Relaxed structures: Fm-3m Al(110) on Pm-3n V3Si(110)

8 cells of Al(110) on 3 of V3Si(110), with [001] along [1-11]; the film is strained by +1.8% and +1.8% in the plane and −1.1% along its normal. The learned potential PET-MAD placed the film on the substrate, for up to three pairs of terminations. DFT then relaxed up to 6 Å on each side of the interface, with the rest of the substrate held and the rest of the film rigid, and the same atoms of each slab alone.

The interface (Al72Si24V72), relaxed in r2SCAN+rVV10:
168
Lattice="4.6735 6.6093 0 -9.3469 6.6093 0 0 0 38.4" pbc="T T F"
Si -2.334 3.369 7.018
Si 2.34 3.369 7.018
Si -4.672 6.536 7.015
Si 0.002 6.536 7.015
Si -2.334 9.979 7.018
Si -4.672 13.146 7.015
V -4.671 4.045 7.564
V 0.002 4.045 7.564
V -7.009 5.863 7.569
V -2.336 5.863 7.569
V 2.338 5.863 7.569
V -4.671 10.654 7.564
V -1.167 1.648 8.474
V -8.179 8.259 8.474
V -5.84 8.257 8.474
V -3.505 8.259 8.474
V -1.166 8.257 8.474
V 1.168 8.259 8.474
V -2.338 4.215 9.316
V 2.336 4.215 9.316
V -4.674 5.692 9.313
V -0.001 5.692 9.313
V -2.338 10.825 9.316
V -4.674 12.301 9.313
Si -0.001 3.287 10.09
Si -7.012 6.622 10.091
Si -2.339 6.622 10.091
Si 2.335 6.622 10.091
Si -4.675 9.896 10.09
Si -0.001 9.896 10.09
V -0.001 0.827 10.911
V -2.336 2.474 10.911
V -4.674 7.436 10.911
V -0.001 7.436 10.911
V -7.01 9.083 10.911
V -2.336 9.084 10.911
V -5.84 4.957 11.743
V -3.505 4.955 11.742
V -1.166 4.957 11.743
V 1.169 4.955 11.742
V -5.84 11.566 11.743
V -3.505 11.564 11.742
V 0 2.478 12.558
V -7.01 7.435 12.558
V -2.337 7.435 12.558
V 2.337 7.435 12.558
V -4.673 9.088 12.558
V 0 9.088 12.558
Si 0 0 13.384
Si -2.337 3.305 13.384
Si 2.337 3.305 13.384
Si -4.673 6.609 13.384
Si 0 6.609 13.384
Si -2.337 9.914 13.384
V -4.676 4.135 14.178
V -0.003 4.127 14.198
V -7.006 5.779 14.205
V -2.345 5.784 14.191
V 2.343 5.786 14.199
V -4.671 10.74 14.215
V -1.162 1.646 15.015
V -8.172 8.26 15.016
V -5.847 8.257 15.031
V -3.506 8.259 15.03
V -1.174 8.263 15.024
V 1.169 8.253 14.995
V -2.329 4.144 15.845
V 2.347 4.128 15.892
V -4.679 5.799 15.859
V 0.017 5.763 15.866
V -2.348 10.732 15.873
V -4.683 12.37 15.865
Si -4.689 3.34 16.6
Si 0.016 3.268 16.663
Si -7.02 6.575 16.65
Si -2.347 6.62 16.651
Si 2.345 6.61 16.675
Si -4.655 9.903 16.672
V -0.008 7.49 17.391
V 0.004 0.833 17.53
V -2.359 2.47 17.502
V -6.989 9.03 17.501
V -2.312 9.013 17.544
V -4.686 7.457 17.559
V -1.146 4.948 18.18
V -3.561 5.003 18.236
V -5.855 4.941 18.342
V 1.193 4.921 18.302
V 3.498 4.945 18.323
V -3.491 11.506 18.362
V 0.108 9.232 19.001
V -7.127 7.33 19.073
V 2.349 7.532 19.122
V -4.567 9.079 19.119
V -0.01 2.466 19.158
V -2.461 7.233 19.22
Al -0.019 6.703 19.752
Al -2.318 3.494 19.965
Al 4.617 6.615 20.015
Al -2.189 9.734 20.044
Al -6.961 9.769 19.982
Al -4.852 6.712 20.106
Al 0.009 4.346 20.862
Al 2.276 5.748 20.897
Al -4.648 4.312 21.029
Al -7.048 5.592 21.007
Al -4.714 10.761 20.996
Al 0.843 8.456 21.386
Al -1.203 1.817 21.711
Al -7.941 7.983 21.74
Al -3.539 8.289 21.763
Al -1.327 6.677 21.951
Al 2.147 3.721 22.629
Al -3.544 5.694 23.096
Al 4.032 5.883 23.062
Al -5.691 7.515 23.226
Al -0.983 9.12 23.245
Al -3.151 10.758 23.202
Al -1.059 4.223 23.265
Al 1.612 7.202 23.439
Al -0.814 1.737 24.521
Al -3.305 3.294 24.588
Al -5.64 5.001 24.632
Al -7.911 6.674 24.59
Al -3.316 8.244 24.582
Al -0.985 6.64 24.655
Al -5.541 10.002 24.655
Al 1.356 4.929 24.774
Al 1.4 2.512 26.072
Al -0.936 4.164 26.072
Al -3.273 5.816 26.072
Al 3.737 5.816 26.072
Al -5.61 7.469 26.072
Al 1.4 7.469 26.072
Al -0.936 9.121 26.072
Al -3.273 10.773 26.072
Al -0.936 1.683 27.492
Al -3.272 3.335 27.492
Al -5.609 4.987 27.492
Al 1.401 4.987 27.492
Al -7.946 6.64 27.492
Al -0.936 6.64 27.492
Al -3.272 8.292 27.492
Al -5.609 9.944 27.492
Al 1.403 2.509 28.838
Al -0.934 4.161 28.838
Al -3.271 5.813 28.838
Al 3.74 5.813 28.838
Al -5.607 7.466 28.838
Al 1.403 7.466 28.838
Al -0.934 9.118 28.838
Al -3.271 10.77 28.838
Al -0.933 1.681 30.306
Al -3.27 3.333 30.306
Al -5.607 4.986 30.306
Al 1.403 4.986 30.306
Al -7.944 6.638 30.306
Al -0.933 6.638 30.306
Al -3.27 8.29 30.306
Al -5.607 9.942 30.306
Al 1.405 2.505 31.58
Al -0.932 4.157 31.58
Al -3.269 5.81 31.58
Al 3.741 5.81 31.58
Al -5.606 7.462 31.58
Al 1.405 7.462 31.58
Al -0.932 9.114 31.58
Al -3.269 10.767 31.58

The strained slab of Fm-3m Al(110) alone (Al72), relaxed in r2SCAN+rVV10:
72
Lattice="4.6735 6.6093 0 -9.3469 6.6093 0 0 0 25.6" pbc="T T F"
Al 1.357 2.464 7.139
Al -0.979 4.116 7.139
Al -3.316 5.769 7.139
Al 3.694 5.768 7.139
Al -5.653 7.421 7.139
Al 1.357 7.421 7.139
Al -0.979 9.073 7.139
Al -3.316 10.726 7.139
Al -0.979 1.638 8.416
Al -3.316 3.29 8.416
Al -5.653 4.942 8.416
Al 1.357 4.942 8.416
Al -7.989 6.595 8.416
Al -0.979 6.595 8.416
Al -3.316 8.247 8.416
Al -5.653 9.899 8.416
Al 1.357 2.464 9.908
Al -0.979 4.116 9.908
Al -3.316 5.769 9.908
Al 3.694 5.768 9.908
Al -5.653 7.421 9.908
Al 1.357 7.421 9.908
Al -0.979 9.073 9.908
Al -3.316 10.726 9.908
Al -0.979 1.638 11.299
Al -3.316 3.29 11.299
Al -5.652 4.942 11.299
Al 1.358 4.942 11.299
Al -7.989 6.595 11.299
Al -0.979 6.595 11.299
Al -3.316 8.247 11.299
Al -5.652 9.899 11.299
Al 1.358 2.464 12.794
Al -0.979 4.116 12.794
Al -3.316 5.769 12.794
Al 3.694 5.769 12.794
Al -5.653 7.421 12.794
Al 1.358 7.421 12.794
Al -0.979 9.073 12.794
Al -3.316 10.726 12.794
Al -0.978 1.635 14.213
Al -3.315 3.287 14.213
Al -5.652 4.94 14.213
Al 1.358 4.94 14.213
Al -7.989 6.592 14.213
Al -0.979 6.592 14.213
Al -3.315 8.244 14.213
Al -5.652 9.897 14.213
Al 1.36 2.461 15.559
Al -0.977 4.113 15.559
Al -3.313 5.766 15.559
Al 3.697 5.766 15.559
Al -5.65 7.418 15.559
Al 1.36 7.418 15.559
Al -0.977 9.07 15.559
Al -3.313 10.723 15.559
Al -0.976 1.633 17.028
Al -3.313 3.285 17.028
Al -5.65 4.938 17.028
Al 1.361 4.938 17.028
Al -7.986 6.59 17.028
Al -0.976 6.59 17.028
Al -3.313 8.242 17.028
Al -5.65 9.895 17.028
Al 1.362 2.457 18.301
Al -0.975 4.11 18.301
Al -3.312 5.762 18.301
Al 3.699 5.762 18.301
Al -5.648 7.414 18.301
Al 1.362 7.414 18.301
Al -0.975 9.066 18.301
Al -3.312 10.719 18.301

The interface (Al72Si24V72), relaxed in r2SCAN+rVV10:
168
Lattice="4.6735 6.6093 0 -9.3469 6.6093 0 0 0 38.4" pbc="T T F"
Si -4.672 6.562 6.735
Si 0.002 6.562 6.735
Si -4.672 13.172 6.735
V -4.67 4.077 7.445
V 0.003 4.077 7.445
V -7.008 5.958 7.43
V -2.335 5.958 7.43
V 2.338 5.958 7.43
V -4.67 10.686 7.445
V -1.152 1.623 8.304
V -8.199 8.228 8.311
V -5.825 8.232 8.304
V -3.525 8.228 8.311
V -1.152 8.232 8.304
V 1.148 8.228 8.311
V -2.338 4.191 8.93
V 2.335 4.191 8.93
V -2.338 10.801 8.93
V -4.674 5.684 9.055
V 0 5.684 9.055
V -4.674 12.293 9.055
Si -0.002 3.301 9.89
Si -7.011 6.604 9.9
Si -2.337 6.604 9.9
Si 2.336 6.604 9.9
Si -4.676 9.911 9.89
Si -0.002 9.911 9.89
V -0.001 0.833 10.687
V -2.337 2.509 10.656
V -4.674 7.442 10.687
V -0.001 7.442 10.687
V -7.011 9.119 10.656
V -2.337 9.119 10.656
V -5.837 4.958 11.522
V -3.507 4.956 11.521
V -1.164 4.958 11.522
V 1.167 4.956 11.521
V -5.837 11.567 11.522
V -3.506 11.566 11.521
V 0 2.478 12.328
V -7.01 7.435 12.328
V -2.337 7.435 12.328
V 2.337 7.435 12.328
V -4.673 9.088 12.328
V 0 9.088 12.328
Si 0 0 13.155
Si -2.337 3.305 13.155
Si 2.337 3.305 13.155
Si -4.673 6.609 13.155
Si 0 6.609 13.155
Si -2.337 9.914 13.155
V -4.673 4.131 13.981
V 0 4.131 13.981
V -7.01 5.783 13.981
V -2.337 5.783 13.981
V 2.337 5.783 13.981
V -4.673 10.74 13.981
V -1.16 1.663 14.786
V 1.168 1.659 14.789
V -5.831 8.269 14.787
V -3.503 8.261 14.799
V -1.166 8.259 14.793
V 1.161 8.268 14.788
V 2.334 4.146 15.642
V -2.331 10.768 15.634
V -4.666 12.39 15.643
V -2.327 4.157 15.651
V -4.651 5.796 15.656
V 0 5.78 15.662
Si -4.676 3.338 16.428
Si 0.006 3.319 16.448
Si -7.001 6.613 16.427
Si 2.343 6.604 16.424
Si -4.663 9.928 16.433
Si -2.333 6.609 16.472
V -2.339 2.463 17.235
V -6.998 9.066 17.235
V -2.336 9.06 17.241
V 0.006 0.87 17.261
V -4.669 7.488 17.307
V 0.001 7.483 17.262
V -1.18 4.945 18.143
V 1.186 4.943 18.105
V -5.84 4.978 18.107
V -3.502 4.979 18.139
V -5.838 11.568 18.09
V -3.491 11.573 18.075
V 2.393 7.463 18.833
V -0.02 9.143 18.849
V 0.022 2.507 18.927
V -7.016 7.455 18.86
V -4.647 9.151 18.897
V -2.36 7.478 18.969
Si -2.378 3.238 19.607
Si -6.962 9.869 19.579
Si -2.348 9.903 19.553
Al -9.306 6.65 19.715
Al 0.06 6.687 19.71
Al -4.726 6.72 19.818
Al -4.723 4.218 20.694
Al -7.039 5.672 20.7
Al 2.372 5.755 20.655
Al 0.031 4.18 20.752
Al -2.333 5.716 20.788
Al -4.665 10.822 20.772
Al -1.191 1.671 21.308
Al -1.147 8.374 21.28
Al -7.81 8.251 21.436
Al -3.783 8.426 21.641
Al -2.701 3.5 22.343
Al 0.133 6.259 22.38
Al 2.515 3.973 22.508
Al -4.995 6.139 22.619
Al -4.533 12.713 22.706
Al -2.166 10.535 22.817
Al -0.096 3.748 23.484
Al 2.36 7.212 23.524
Al -2.402 5.863 23.568
Al -0.059 8.829 23.61
Al -6.065 8.352 23.726
Al -4.474 10.405 24.251
Al -7.16 6.137 24.689
Al -2.667 8.264 24.737
Al 0.05 1.381 24.826
Al -4.749 4.711 24.863
Al -2.394 3.121 24.959
Al 2.242 4.738 24.977
Al -0.087 6.37 24.992
Al -0.092 3.908 26.317
Al -2.429 5.56 26.317
Al -4.766 7.212 26.317
Al 2.244 7.212 26.317
Al -7.102 8.865 26.317
Al -0.092 8.865 26.317
Al -2.429 10.517 26.317
Al -4.766 12.169 26.317
Al -0.091 1.426 27.737
Al -2.428 3.079 27.737
Al -4.765 4.731 27.737
Al 2.245 4.731 27.737
Al -7.102 6.383 27.737
Al -0.091 6.383 27.737
Al -2.428 8.036 27.737
Al -4.765 9.688 27.737
Al -0.09 3.905 29.083
Al -2.426 5.557 29.083
Al -4.763 7.209 29.083
Al 2.247 7.209 29.083
Al -7.1 8.862 29.083
Al -0.09 8.862 29.083
Al -2.427 10.514 29.083
Al -4.763 12.166 29.083
Al -0.089 1.424 30.551
Al -2.426 3.077 30.551
Al -4.763 4.729 30.551
Al 2.247 4.729 30.551
Al -7.099 6.381 30.551
Al -0.089 6.381 30.551
Al -2.426 8.034 30.551
Al -4.763 9.686 30.551
Al -0.088 3.901 31.825
Al -2.425 5.553 31.825
Al -4.761 7.206 31.825
Al 2.249 7.206 31.825
Al -7.098 8.858 31.825
Al -0.088 8.858 31.825
Al -2.425 10.51 31.825
Al -4.761 12.163 31.825
